Relaxed structures from a DFT study of the etch step (*O)2SiF2 + FNO(g) → (*O)SiF3 + *ONO (FNO breaking the Si-O back bond) on α-quartz SiO2(0001) with 9.7 F per nm²

They can include metastable forms, forms that only their symmetry keeps from distorting, and reference structures, such as a clean host or a free molecule. Many lattices were held, and may come from another functional. Learned potentials proposed many of the starting structures, and made any amorphous part.

A slab (15 F, 14 H, 1 N, 71 O and 35 Si atoms), relaxed in r2SCAN+rVV10 with the first 56 atoms held:
136
Lattice="12.8783 0 0 -6.4392 11.153 0 0 0 25" pbc="T T F"
O 4.898 0.035 6
H 0.004 0.703 6.009
O 0.299 1.628 6
H 8.283 2.296 6.009
O 8.578 3.221 6
H 3.683 3.89 6.009
O 3.978 4.815 6
H -0.916 5.483 6.009
O -0.621 6.408 6
H 7.363 7.076 6.009
O 7.658 8.001 6
H 2.764 8.669 6.009
O 3.058 9.595 6
H -1.836 10.263 6.009
H 6.634 0.006 6.192
H 2.035 1.599 6.192
H 10.314 3.192 6.192
H 5.714 4.786 6.192
H 1.115 6.379 6.192
H -3.484 7.972 6.192
H 4.794 9.565 6.192
O 7.541 0.274 6.441
O 2.942 1.867 6.441
O -1.658 3.46 6.441
O 6.621 5.053 6.441
O 2.022 6.647 6.441
O -2.578 8.24 6.441
O 5.701 9.833 6.441
Si 4.106 0.968 7.098
Si -0.493 2.562 7.098
Si 7.786 4.155 7.098
Si 3.187 5.748 7.098
Si -1.413 7.341 7.098
Si 6.866 8.935 7.098
Si 2.267 10.528 7.098
O 9.677 0.513 7.697
O 5.077 2.107 7.697
O 0.478 3.7 7.697
O 8.757 5.293 7.697
O 4.157 6.887 7.697
O -0.442 8.48 7.697
O -5.042 10.073 7.697
O -0.869 1.538 8.291
O 7.41 3.131 8.291
O 2.81 4.724 8.291
O -1.789 6.317 8.291
O 6.49 7.911 8.291
O 1.891 9.504 8.291
O -2.709 11.097 8.291
Si 10.744 0.739 8.89
Si 6.144 2.333 8.89
Si 1.545 3.926 8.89
Si -3.054 5.519 8.89
Si 5.225 7.113 8.89
Si 0.625 8.706 8.89
Si -3.974 10.299 8.89
O 6.627 0.921 9.504
O 2.045 2.519 9.5
O 10.325 4.106 9.487
O 5.724 5.703 9.491
O 1.12 7.295 9.494
O -3.474 8.889 9.493
O 4.807 10.478 9.477
O 10.05 1.573 10.091
O 5.447 3.171 10.086
O 0.846 4.764 10.088
O 9.131 6.353 10.09
O 4.519 7.945 10.084
O -0.073 9.54 10.09
O -4.677 11.137 10.082
Si 1.717 1.476 10.694
Si 9.999 3.072 10.686
Si 5.396 4.666 10.687
Si 0.797 6.259 10.693
Si -3.803 7.851 10.689
Si 4.472 9.444 10.673
Si -0.135 11.032 10.698
O 4.842 0.123 11.332
O 0.251 1.747 11.309
O 8.53 3.337 11.295
O 3.931 4.929 11.306
O -0.663 6.526 11.324
O 7.602 8.107 11.292
O 3.002 9.719 11.274
O 7.396 0.075 11.877
O 2.805 1.658 11.876
O -1.795 3.268 11.869
O 6.484 4.858 11.868
O 1.891 6.454 11.869
O -2.714 8.043 11.87
O 5.553 9.638 11.855
Si 4.098 0.939 12.517
Si -0.486 2.565 12.493
Si 7.796 4.154 12.482
Si 3.199 5.75 12.492
Si -1.41 7.343 12.505
Si 6.874 8.947 12.47
Si 2.277 10.523 12.474
O -5.028 10.094 13.038
O 9.689 0.502 13.088
O 5.08 2.076 13.115
O 0.486 3.7 13.104
O 8.77 5.283 13.097
O 4.176 6.883 13.098
O -0.439 8.477 13.128
O -0.871 1.558 13.694
O 7.416 3.134 13.674
O 2.817 4.741 13.692
O -1.794 6.335 13.705
O 6.495 7.949 13.682
O 1.918 9.492 13.663
O -2.732 11.099 13.727
Si 10.809 0.648 14.237
Si 6.214 2.247 14.241
Si 1.615 3.84 14.244
Si 5.301 7.043 14.239
Si 0.717 8.607 14.241
Si -2.994 5.43 14.251
Si -3.964 10.215 14.254
F 2.186 2.425 14.633
F 10.458 4.016 14.645
F 5.878 5.634 14.644
F 1.273 7.187 14.632
F -3.476 8.765 14.62
F 4.941 10.388 14.632
F 6.793 0.84 14.663
F 10.17 1.262 15.526
F 5.608 2.892 15.532
F 0.998 4.46 15.541
F 9.245 6.039 15.54
F 4.668 7.666 15.527
F -4.709 10.863 15.466
F 0.156 9.253 15.551
F -2.339 10.166 16.595
N 5.006 0.27 16.841
O 5.744 0.059 17.664

A slab (15 F, 14 H, 1 N, 71 O and 35 Si atoms), relaxed in r2SCAN+rVV10 with the first 56 atoms held:
136
Lattice="12.8783 0 0 -6.4392 11.153 0 0 0 25" pbc="T T F"
O 4.898 0.035 6
H 0.004 0.703 6.009
O 0.299 1.628 6
H 8.283 2.296 6.009
O 8.578 3.221 6
H 3.683 3.89 6.009
O 3.978 4.815 6
H -0.916 5.483 6.009
O -0.621 6.408 6
H 7.363 7.076 6.009
O 7.658 8.001 6
H 2.764 8.669 6.009
O 3.058 9.595 6
H -1.836 10.263 6.009
H 6.634 0.006 6.192
H 2.035 1.599 6.192
H 10.314 3.192 6.192
H 5.714 4.786 6.192
H 1.115 6.379 6.192
H -3.484 7.972 6.192
H 4.794 9.565 6.192
O 7.541 0.274 6.441
O 2.942 1.867 6.441
O -1.658 3.46 6.441
O 6.621 5.053 6.441
O 2.022 6.647 6.441
O -2.578 8.24 6.441
O 5.701 9.833 6.441
Si 4.106 0.968 7.098
Si -0.493 2.562 7.098
Si 7.786 4.155 7.098
Si 3.187 5.748 7.098
Si -1.413 7.341 7.098
Si 6.866 8.935 7.098
Si 2.267 10.528 7.098
O 9.677 0.513 7.697
O 5.077 2.107 7.697
O 0.478 3.7 7.697
O 8.757 5.293 7.697
O 4.157 6.887 7.697
O -0.442 8.48 7.697
O -5.042 10.073 7.697
O -0.869 1.538 8.291
O 7.41 3.131 8.291
O 2.81 4.724 8.291
O -1.789 6.317 8.291
O 6.49 7.911 8.291
O 1.891 9.504 8.291
O -2.709 11.097 8.291
Si 10.744 0.739 8.89
Si 6.144 2.333 8.89
Si 1.545 3.926 8.89
Si -3.054 5.519 8.89
Si 5.225 7.113 8.89
Si 0.625 8.706 8.89
Si -3.974 10.299 8.89
O 6.593 0.919 9.525
O 2.046 2.523 9.516
O 10.336 4.107 9.479
O 5.716 5.697 9.48
O 1.12 7.292 9.487
O -3.425 8.893 9.463
O 4.809 10.481 9.481
O 10.039 1.572 10.085
O 5.438 3.175 10.082
O 0.832 4.76 10.079
O 9.132 6.358 10.084
O 4.539 7.951 10.095
O -0.078 9.535 10.09
O -4.681 11.13 10.081
Si 1.71 1.466 10.698
Si 9.993 3.073 10.671
Si 5.376 4.67 10.678
Si 0.771 6.255 10.676
Si -3.789 7.868 10.658
Si 4.496 9.452 10.689
Si -0.163 11.02 10.715
O 7.609 8.181 11.193
O 0.233 1.738 11.291
O 8.517 3.361 11.255
O 3.913 4.946 11.299
O -0.701 6.517 11.278
O 3.023 9.722 11.293
O 4.819 0.074 11.381
O 7.387 0.068 11.878
O 2.778 1.617 11.902
O -1.818 3.254 11.871
O 6.464 4.867 11.859
O 1.844 6.445 11.87
O -2.734 8.038 11.874
O 5.585 9.672 11.863
Si 7.787 4.169 12.446
Si 6.904 8.932 12.444
Si -0.503 2.548 12.48
Si 3.162 5.753 12.485
Si -1.422 7.332 12.477
Si 2.274 10.528 12.475
Si 4.036 0.857 12.573
O 9.665 0.522 13.095
O 0.466 3.688 13.086
O 8.759 5.283 13.086
O 4.096 6.898 13.119
O -0.411 8.445 13.074
O -4.959 9.996 13.108
O 5.031 2.006 13.167
O 6.501 7.775 13.487
O 7.408 3.119 13.616
O -0.874 1.541 13.686
O 2.79 4.73 13.677
O -1.786 6.315 13.677
O 1.908 9.507 13.673
O -2.817 11.035 13.794
Si 10.8 0.64 14.233
Si 6.226 2.24 14.206
Si 1.569 3.868 14.241
Si -2.999 5.433 14.233
Si 5.298 7.012 14.189
Si 0.715 8.59 14.208
Si -4.125 9.983 14.534
F 10.432 4.017 14.646
F 5.79 5.573 14.612
F 1.285 7.19 14.639
F 4.913 10.372 14.615
F 6.8 0.835 14.667
F 2.14 2.477 14.707
F -2.968 8.892 14.788
F -5.243 9.163 15.382
F 10.184 1.259 15.533
F 5.659 2.873 15.53
F 0.917 4.531 15.5
F 9.249 6.07 15.514
F 4.774 7.711 15.485
F 0.091 9.23 15.503
F 2.233 0.018 15.679
N 4.266 0.565 15.728
O -1.708 10.929 16.327

A slab (15 F, 14 H, 1 N, 71 O and 35 Si atoms), relaxed in r2SCAN+rVV10 with the first 56 atoms held:
136
Lattice="12.8783 0 0 -6.4392 11.153 0 0 0 25" pbc="T T F"
O 4.898 0.035 6
H 0.004 0.703 6.009
O 0.299 1.628 6
H 8.283 2.296 6.009
O 8.578 3.221 6
H 3.683 3.89 6.009
O 3.978 4.815 6
H -0.916 5.483 6.009
O -0.621 6.408 6
H 7.363 7.076 6.009
O 7.658 8.001 6
H 2.764 8.669 6.009
O 3.058 9.595 6
H -1.836 10.263 6.009
H 6.634 0.006 6.192
H 2.035 1.599 6.192
H 10.314 3.192 6.192
H 5.714 4.786 6.192
H 1.115 6.379 6.192
H -3.484 7.972 6.192
H 4.794 9.565 6.192
O 7.541 0.274 6.441
O 2.942 1.867 6.441
O -1.658 3.46 6.441
O 6.621 5.053 6.441
O 2.022 6.647 6.441
O -2.578 8.24 6.441
O 5.701 9.833 6.441
Si 4.106 0.968 7.098
Si -0.493 2.562 7.098
Si 7.786 4.155 7.098
Si 3.187 5.748 7.098
Si -1.413 7.341 7.098
Si 6.866 8.935 7.098
Si 2.267 10.528 7.098
O 9.677 0.513 7.697
O 5.077 2.107 7.697
O 0.478 3.7 7.697
O 8.757 5.293 7.697
O 4.157 6.887 7.697
O -0.442 8.48 7.697
O -5.042 10.073 7.697
O -0.869 1.538 8.291
O 7.41 3.131 8.291
O 2.81 4.724 8.291
O -1.789 6.317 8.291
O 6.49 7.911 8.291
O 1.891 9.504 8.291
O -2.709 11.097 8.291
Si 10.744 0.739 8.89
Si 6.144 2.333 8.89
Si 1.545 3.926 8.89
Si -3.054 5.519 8.89
Si 5.225 7.113 8.89
Si 0.625 8.706 8.89
Si -3.974 10.299 8.89
O 6.591 0.919 9.526
O 2.047 2.523 9.516
O 10.336 4.107 9.477
O 5.716 5.697 9.477
O 1.121 7.293 9.486
O -3.424 8.893 9.46
O 4.809 10.481 9.481
O 10.038 1.573 10.083
O 5.438 3.176 10.082
O 0.831 4.76 10.077
O 9.13 6.358 10.084
O 4.541 7.951 10.095
O -0.08 9.535 10.089
O -4.679 11.131 10.082
Si 1.712 1.467 10.699
Si 9.992 3.073 10.67
Si 5.376 4.671 10.677
Si 0.769 6.255 10.675
Si -3.79 7.868 10.656
Si 4.496 9.452 10.689
Si -0.163 11.02 10.717
O 7.607 8.185 11.185
O 0.235 1.74 11.293
O 8.517 3.362 11.252
O 3.914 4.95 11.298
O -0.704 6.52 11.273
O 3.021 9.719 11.29
O 4.821 0.076 11.388
O 7.39 0.066 11.877
O 2.782 1.619 11.902
O -1.817 3.254 11.869
O 6.465 4.869 11.857
O 1.841 6.443 11.87
O -2.738 8.038 11.873
O 5.583 9.671 11.865
Si 7.788 4.171 12.444
Si 6.901 8.925 12.441
Si -0.503 2.549 12.481
Si 3.159 5.752 12.486
Si -1.422 7.334 12.475
Si 2.275 10.523 12.475
Si 4.036 0.857 12.579
O 9.669 0.516 13.092
O 0.462 3.69 13.088
O 8.761 5.284 13.082
O 4.088 6.898 13.126
O -0.412 8.448 13.068
O -4.961 9.982 13.114
O 5.03 2.002 13.184
O 6.499 7.76 13.474
O 7.409 3.12 13.613
O -0.875 1.542 13.686
O 2.789 4.723 13.673
O -1.784 6.316 13.674
O 1.908 9.501 13.671
O -2.823 11.035 13.799
Si 10.798 0.643 14.234
Si 6.236 2.235 14.21
Si 1.567 3.868 14.243
Si -2.997 5.434 14.231
Si 5.297 7.006 14.188
Si 0.708 8.594 14.208
Si -4.127 9.963 14.539
F 10.434 4.017 14.641
F 5.784 5.564 14.608
F 1.269 7.191 14.643
F 4.915 10.378 14.624
F 6.819 0.831 14.658
F 2.133 2.476 14.711
F -2.952 8.89 14.787
F -5.228 9.114 15.38
F 10.174 1.267 15.527
F 5.678 2.862 15.543
F 0.921 4.539 15.5
F 9.249 6.069 15.512
F 4.79 7.709 15.488
F 0.081 9.242 15.496
N 4.244 0.589 15.71
F -4.232 11.151 15.674
O -1.714 10.965 16.314

A slab (15 F, 14 H, 1 N, 71 O and 35 Si atoms), relaxed in r2SCAN+rVV10 with the first 56 atoms held:
136
Lattice="12.8783 0 0 -6.4392 11.153 0 0 0 25" pbc="T T F"
O 4.898 0.035 6
H 0.004 0.703 6.009
O 0.299 1.628 6
H 8.283 2.296 6.009
O 8.578 3.221 6
H 3.683 3.89 6.009
O 3.978 4.815 6
H -0.916 5.483 6.009
O -0.621 6.408 6
H 7.363 7.076 6.009
O 7.658 8.001 6
H 2.764 8.669 6.009
O 3.058 9.595 6
H -1.836 10.263 6.009
H 6.634 0.006 6.192
H 2.035 1.599 6.192
H 10.314 3.192 6.192
H 5.714 4.786 6.192
H 1.115 6.379 6.192
H -3.484 7.972 6.192
H 4.794 9.565 6.192
O 7.541 0.274 6.441
O 2.942 1.867 6.441
O -1.658 3.46 6.441
O 6.621 5.053 6.441
O 2.022 6.647 6.441
O -2.578 8.24 6.441
O 5.701 9.833 6.441
Si 4.106 0.968 7.098
Si -0.493 2.562 7.098
Si 7.786 4.155 7.098
Si 3.187 5.748 7.098
Si -1.413 7.341 7.098
Si 6.866 8.935 7.098
Si 2.267 10.528 7.098
O 9.677 0.513 7.697
O 5.077 2.107 7.697
O 0.478 3.7 7.697
O 8.757 5.293 7.697
O 4.157 6.887 7.697
O -0.442 8.48 7.697
O -5.042 10.073 7.697
O -0.869 1.538 8.291
O 7.41 3.131 8.291
O 2.81 4.724 8.291
O -1.789 6.317 8.291
O 6.49 7.911 8.291
O 1.891 9.504 8.291
O -2.709 11.097 8.291
Si 10.744 0.739 8.89
Si 6.144 2.333 8.89
Si 1.545 3.926 8.89
Si -3.054 5.519 8.89
Si 5.225 7.113 8.89
Si 0.625 8.706 8.89
Si -3.974 10.299 8.89
O 6.63 0.922 9.5
O 2.06 2.534 9.532
O 10.341 4.112 9.483
O 5.719 5.698 9.479
O 1.105 7.291 9.498
O -3.449 8.889 9.468
O 4.811 10.487 9.503
O 10.035 1.575 10.078
O 5.44 3.171 10.083
O 0.801 4.753 10.063
O 9.125 6.367 10.083
O 4.524 7.944 10.086
O -0.081 9.542 10.083
O -4.652 11.141 10.097
Si 1.75 1.477 10.724
Si 9.996 3.073 10.671
Si 5.377 4.667 10.675
Si 0.734 6.242 10.67
Si -3.791 7.871 10.675
Si 4.464 9.439 10.686
Si -0.14 11.034 10.694
O 8.52 3.368 11.248
O 4.845 0.146 11.333
O 0.276 1.735 11.333
O 3.904 4.937 11.274
O -0.734 6.51 11.281
O 7.623 8.204 11.255
O 2.987 9.704 11.271
O 7.395 0.071 11.869
O 2.826 1.641 11.923
O -1.805 3.239 11.864
O 6.466 4.88 11.853
O 1.797 6.394 11.874
O -2.733 8.061 11.88
O 5.526 9.602 11.898
Si 7.809 4.208 12.432
Si -0.498 2.542 12.5
Si 3.121 5.704 12.465
Si -1.419 7.356 12.482
Si 6.808 8.829 12.496
Si 2.27 10.519 12.469
Si 4.155 0.964 12.556
O 8.802 5.348 13.003
O 9.689 0.5 13.064
O 5.157 2.131 13.101
O 0.442 3.689 13.135
O 4.012 6.875 13.106
O -0.398 8.468 13.051
O -5.21 9.854 13.409
O 6.429 7.623 13.497
O 2.797 4.661 13.65
O -0.882 1.535 13.701
O 7.481 3.221 13.659
O -1.792 6.385 13.719
O 1.919 9.503 13.674
O -2.593 11.108 13.805
Si 10.775 0.657 14.241
Si 6.305 2.298 14.223
Si -3.009 5.465 14.205
Si 5.179 6.929 14.208
Si 0.704 8.615 14.214
Si 1.584 3.819 14.261
F 6.962 0.905 14.587
F 10.431 4.05 14.605
F 2.135 2.41 14.691
F 5.624 5.489 14.657
F 1.245 7.207 14.658
F 4.89 10.404 14.683
Si -4.756 9.667 14.945
F -3.43 8.83 15.023
N 4.474 0.514 15.219
F 10.115 1.309 15.5
F 1.002 4.496 15.545
F 9.173 6.056 15.475
F 4.647 7.675 15.473
F 0.06 9.28 15.479
F 5.757 2.919 15.552
F -4.654 11.059 15.65
F 7.083 8.868 15.808
O -2.097 10.927 16.059

A slab (15 F, 14 H, 1 N, 71 O and 35 Si atoms), relaxed in r2SCAN+rVV10 with the first 56 atoms held:
136
Lattice="12.8783 0 0 -6.4392 11.153 0 0 0 25" pbc="T T F"
O 4.898 0.035 6
H 0.004 0.703 6.009
O 0.299 1.628 6
H 8.283 2.296 6.009
O 8.578 3.221 6
H 3.683 3.89 6.009
O 3.978 4.815 6
H -0.916 5.483 6.009
O -0.621 6.408 6
H 7.363 7.076 6.009
O 7.658 8.001 6
H 2.764 8.669 6.009
O 3.058 9.595 6
H -1.836 10.263 6.009
H 6.634 0.006 6.192
H 2.035 1.599 6.192
H 10.314 3.192 6.192
H 5.714 4.786 6.192
H 1.115 6.379 6.192
H -3.484 7.972 6.192
H 4.794 9.565 6.192
O 7.541 0.274 6.441
O 2.942 1.867 6.441
O -1.658 3.46 6.441
O 6.621 5.053 6.441
O 2.022 6.647 6.441
O -2.578 8.24 6.441
O 5.701 9.833 6.441
Si 4.106 0.968 7.098
Si -0.493 2.562 7.098
Si 7.786 4.155 7.098
Si 3.187 5.748 7.098
Si -1.413 7.341 7.098
Si 6.866 8.935 7.098
Si 2.267 10.528 7.098
O 9.677 0.513 7.697
O 5.077 2.107 7.697
O 0.478 3.7 7.697
O 8.757 5.293 7.697
O 4.157 6.887 7.697
O -0.442 8.48 7.697
O -5.042 10.073 7.697
O -0.869 1.538 8.291
O 7.41 3.131 8.291
O 2.81 4.724 8.291
O -1.789 6.317 8.291
O 6.49 7.911 8.291
O 1.891 9.504 8.291
O -2.709 11.097 8.291
Si 10.744 0.739 8.89
Si 6.144 2.333 8.89
Si 1.545 3.926 8.89
Si -3.054 5.519 8.89
Si 5.225 7.113 8.89
Si 0.625 8.706 8.89
Si -3.974 10.299 8.89
O 6.647 0.921 9.485
O 2.041 2.514 9.486
O 10.323 4.107 9.488
O 5.724 5.701 9.489
O 1.12 7.293 9.49
O -3.478 8.887 9.49
O 4.806 10.481 9.488
O 10.044 1.574 10.087
O 5.446 3.167 10.087
O 0.843 4.761 10.086
O 9.128 6.354 10.088
O 4.519 7.945 10.083
O -0.075 9.542 10.086
O -4.668 11.136 10.089
Si 1.72 1.48 10.688
Si 9.993 3.071 10.685
Si 5.393 4.664 10.685
Si 0.79 6.257 10.686
Si -3.81 7.85 10.686
Si 4.47 9.442 10.68
Si -0.127 11.04 10.682
O 4.847 0.162 11.291
O 0.252 1.742 11.303
O 8.525 3.34 11.296
O 3.923 4.93 11.293
O -0.676 6.527 11.303
O 7.596 8.109 11.29
O 2.999 9.712 11.28
O 7.397 0.076 11.867
O 2.812 1.69 11.862
O -1.798 3.262 11.867
O 6.476 4.855 11.869
O 1.878 6.448 11.868
O -2.727 8.044 11.873
O 5.548 9.624 11.87
Si 4.107 0.961 12.49
Si -0.489 2.557 12.489
Si 7.785 4.146 12.488
Si 3.188 5.741 12.484
Si -1.416 7.339 12.49
Si 6.862 8.92 12.484
Si 2.271 10.523 12.475
O 9.687 0.499 13.087
O 5.088 2.071 13.133
O 0.482 3.691 13.101
O 8.756 5.283 13.101
O 4.16 6.875 13.095
O -0.44 8.47 13.107
O -5.047 10.052 13.089
O -2.737 11.08 13.649
O -0.871 1.545 13.687
O 7.412 3.128 13.679
O 2.814 4.727 13.681
O -1.795 6.327 13.688
O 6.491 7.901 13.679
O 1.903 9.498 13.667
Si 10.806 0.643 14.237
Si 1.614 3.828 14.24
Si -2.998 5.43 14.243
Si 5.285 7.012 14.238
Si 0.707 8.598 14.227
Si 6.23 2.213 14.26
Si -3.942 10.226 14.253
F 6.847 0.811 14.628
F 2.181 2.414 14.631
F 10.449 4.017 14.644
F 5.843 5.595 14.64
F 1.269 7.18 14.617
F 4.933 10.382 14.635
F -3.391 8.82 14.699
F 10.171 1.263 15.526
F 0.996 4.454 15.534
F 9.262 6.062 15.534
F 4.663 7.645 15.527
F 0.116 9.214 15.543
F -4.63 10.885 15.493
F 5.648 2.845 15.565
F 4.511 0.16 16.246
N -1.01 10.994 17.482
O -1.316 10.014 17.942

A slab (15 F, 14 H, 1 N, 71 O and 35 Si atoms), relaxed in r2SCAN+rVV10 with the first 56 atoms held:
136
Lattice="12.8783 0 0 -6.4392 11.153 0 0 0 25" pbc="T T F"
O 4.898 0.035 6
H 0.004 0.703 6.009
O 0.299 1.628 6
H 8.283 2.296 6.009
O 8.578 3.221 6
H 3.683 3.89 6.009
O 3.978 4.815 6
H -0.916 5.483 6.009
O -0.621 6.408 6
H 7.363 7.076 6.009
O 7.658 8.001 6
H 2.764 8.669 6.009
O 3.058 9.595 6
H -1.836 10.263 6.009
H 6.634 0.006 6.192
H 2.035 1.599 6.192
H 10.314 3.192 6.192
H 5.714 4.786 6.192
H 1.115 6.379 6.192
H -3.484 7.972 6.192
H 4.794 9.565 6.192
O 7.541 0.274 6.441
O 2.942 1.867 6.441
O -1.658 3.46 6.441
O 6.621 5.053 6.441
O 2.022 6.647 6.441
O -2.578 8.24 6.441
O 5.701 9.833 6.441
Si 4.106 0.968 7.098
Si -0.493 2.562 7.098
Si 7.786 4.155 7.098
Si 3.187 5.748 7.098
Si -1.413 7.341 7.098
Si 6.866 8.935 7.098
Si 2.267 10.528 7.098
O 9.677 0.513 7.697
O 5.077 2.107 7.697
O 0.478 3.7 7.697
O 8.757 5.293 7.697
O 4.157 6.887 7.697
O -0.442 8.48 7.697
O -5.042 10.073 7.697
O -0.869 1.538 8.291
O 7.41 3.131 8.291
O 2.81 4.724 8.291
O -1.789 6.317 8.291
O 6.49 7.911 8.291
O 1.891 9.504 8.291
O -2.709 11.097 8.291
Si 10.744 0.739 8.89
Si 6.144 2.333 8.89
Si 1.545 3.926 8.89
Si -3.054 5.519 8.89
Si 5.225 7.113 8.89
Si 0.625 8.706 8.89
Si -3.974 10.299 8.89
O 6.648 0.921 9.484
O 2.043 2.514 9.486
O 10.324 4.107 9.488
O 5.723 5.701 9.489
O 1.119 7.293 9.491
O -3.478 8.887 9.49
O 4.805 10.48 9.489
O 10.044 1.574 10.086
O 5.446 3.167 10.087
O 0.842 4.761 10.086
O 9.127 6.353 10.088
O 4.517 7.945 10.082
O -0.075 9.542 10.085
O -4.667 11.137 10.089
Si 1.721 1.481 10.688
Si 9.993 3.071 10.684
Si 5.392 4.664 10.685
Si 0.788 6.256 10.686
Si -3.812 7.85 10.686
Si 4.467 9.441 10.68
Si -0.127 11.041 10.682
O 4.848 0.165 11.29
O 0.253 1.744 11.3
O 8.525 3.341 11.293
O 3.923 4.93 11.293
O -0.678 6.526 11.302
O 7.594 8.108 11.287
O 2.995 9.711 11.282
O 7.397 0.077 11.867
O 2.812 1.691 11.863
O -1.799 3.261 11.867
O 6.476 4.854 11.87
O 1.875 6.447 11.868
O -2.73 8.043 11.874
O 5.544 9.621 11.871
Si 4.106 0.96 12.491
Si -0.489 2.556 12.487
Si 7.785 4.144 12.487
Si 3.186 5.74 12.484
Si -1.418 7.339 12.49
Si 6.858 8.917 12.482
Si 2.269 10.523 12.477
O 9.687 0.498 13.088
O 5.084 2.066 13.143
O 0.482 3.69 13.1
O 8.757 5.279 13.101
O 4.157 6.876 13.094
O -0.442 8.47 13.106
O -5.053 10.05 13.088
O -2.74 11.071 13.642
O -0.869 1.541 13.683
O 7.412 3.123 13.675
O 2.812 4.727 13.681
O -1.797 6.328 13.69
O 6.49 7.896 13.677
O 1.899 9.499 13.67
Si 10.807 0.642 14.236
Si 1.612 3.829 14.24
Si -2.997 5.425 14.243
Si 5.283 7.01 14.238
Si 0.703 8.599 14.228
Si 6.232 2.212 14.264
Si -3.949 10.227 14.252
F 6.85 0.811 14.633
F 2.18 2.416 14.634
F 10.456 4.013 14.638
F 5.838 5.592 14.639
F 1.266 7.181 14.617
F 4.932 10.381 14.637
F -3.402 8.821 14.707
F 10.177 1.268 15.524
F 0.991 4.456 15.533
F 9.263 6.049 15.537
F 4.663 7.644 15.527
F 0.108 9.213 15.543
F -4.635 10.897 15.486
F 5.659 2.852 15.569
F 4.509 0.213 16.23
N -0.997 11.031 17.449
O -1.351 10.087 17.951

A slab (15 F, 14 H, 1 N, 71 O and 35 Si atoms), relaxed in r2SCAN+rVV10 with the first 56 atoms held:
136
Lattice="12.8783 0 0 -6.4392 11.153 0 0 0 25" pbc="T T F"
O 4.898 0.035 6
H 0.004 0.703 6.009
O 0.299 1.628 6
H 8.283 2.296 6.009
O 8.578 3.221 6
H 3.683 3.89 6.009
O 3.978 4.815 6
H -0.916 5.483 6.009
O -0.621 6.408 6
H 7.363 7.076 6.009
O 7.658 8.001 6
H 2.764 8.669 6.009
O 3.058 9.595 6
H -1.836 10.263 6.009
H 6.634 0.006 6.192
H 2.035 1.599 6.192
H 10.314 3.192 6.192
H 5.714 4.786 6.192
H 1.115 6.379 6.192
H -3.484 7.972 6.192
H 4.794 9.565 6.192
O 7.541 0.274 6.441
O 2.942 1.867 6.441
O -1.658 3.46 6.441
O 6.621 5.053 6.441
O 2.022 6.647 6.441
O -2.578 8.24 6.441
O 5.701 9.833 6.441
Si 4.106 0.968 7.098
Si -0.493 2.562 7.098
Si 7.786 4.155 7.098
Si 3.187 5.748 7.098
Si -1.413 7.341 7.098
Si 6.866 8.935 7.098
Si 2.267 10.528 7.098
O 9.677 0.513 7.697
O 5.077 2.107 7.697
O 0.478 3.7 7.697
O 8.757 5.293 7.697
O 4.157 6.887 7.697
O -0.442 8.48 7.697
O -5.042 10.073 7.697
O -0.869 1.538 8.291
O 7.41 3.131 8.291
O 2.81 4.724 8.291
O -1.789 6.317 8.291
O 6.49 7.911 8.291
O 1.891 9.504 8.291
O -2.709 11.097 8.291
Si 10.744 0.739 8.89
Si 6.144 2.333 8.89
Si 1.545 3.926 8.89
Si -3.054 5.519 8.89
Si 5.225 7.113 8.89
Si 0.625 8.706 8.89
Si -3.974 10.299 8.89
O 6.629 0.919 9.5
O 2.051 2.524 9.508
O 10.321 4.111 9.492
O 5.721 5.694 9.465
O 1.105 7.284 9.479
O -3.443 8.894 9.477
O 4.812 10.488 9.507
O 10.029 1.575 10.077
O 5.448 3.167 10.085
O 0.808 4.749 10.068
O 9.137 6.379 10.088
O 4.524 7.942 10.085
O -0.072 9.533 10.089
O -4.656 11.14 10.096
Si 1.748 1.481 10.71
Si 9.987 3.068 10.683
Si 5.381 4.667 10.664
Si 0.756 6.242 10.664
Si -3.764 7.88 10.694
Si 4.469 9.437 10.689
Si -0.14 11.028 10.692
O 4.835 0.107 11.317
O 0.279 1.737 11.332
O 8.517 3.354 11.288
O 3.906 4.921 11.258
O -0.701 6.508 11.298
O 7.666 8.229 11.306
O 2.991 9.708 11.272
O 6.47 4.9 11.837
O 1.838 6.411 11.843
O 7.387 0.061 11.875
O 2.846 1.676 11.882
O -1.801 3.241 11.861
O -2.684 8.067 11.885
O 5.53 9.59 11.899
Si 7.802 4.233 12.442
Si 4.139 0.946 12.523
Si -0.493 2.548 12.499
Si 3.142 5.7 12.452
Si -1.387 7.343 12.503
Si 6.819 8.85 12.528
Si 2.272 10.522 12.47
O 8.801 5.374 12.998
O 9.683 0.516 13.056
O 5.217 2.052 13.051
O 0.443 3.701 13.126
O 4.064 6.856 13.078
O -0.363 8.43 13.123
O -5.256 9.912 13.45
O 6.455 7.641 13.533
O 2.807 4.658 13.634
O -0.884 1.541 13.698
O 7.438 3.302 13.706
O -1.782 6.364 13.726
O 1.943 9.508 13.683
O 3.681 0.031 13.78
Si 10.767 0.669 14.236
Si 6.307 2.298 14.207
Si -3.017 5.469 14.209
Si 5.2 6.922 14.21
Si 0.815 8.513 14.221
Si 1.585 3.835 14.255
F 1.432 7.093 14.497
F 7.046 0.963 14.62
F 10.392 4.041 14.606
F 2.117 2.43 14.7
F 5.652 5.485 14.663
F 4.869 10.409 14.673
N -1.544 10.742 14.804
Si -4.823 9.761 14.997
F -3.506 8.901 15.097
F 10.111 1.32 15.497
F 5.593 2.799 15.508
F 0.994 4.535 15.524
F 9.177 6.078 15.477
F 4.629 7.654 15.466
F 0.273 8.998 15.609
F -4.688 11.14 15.712
F 6.998 8.969 15.846
O -1.882 10.849 15.875
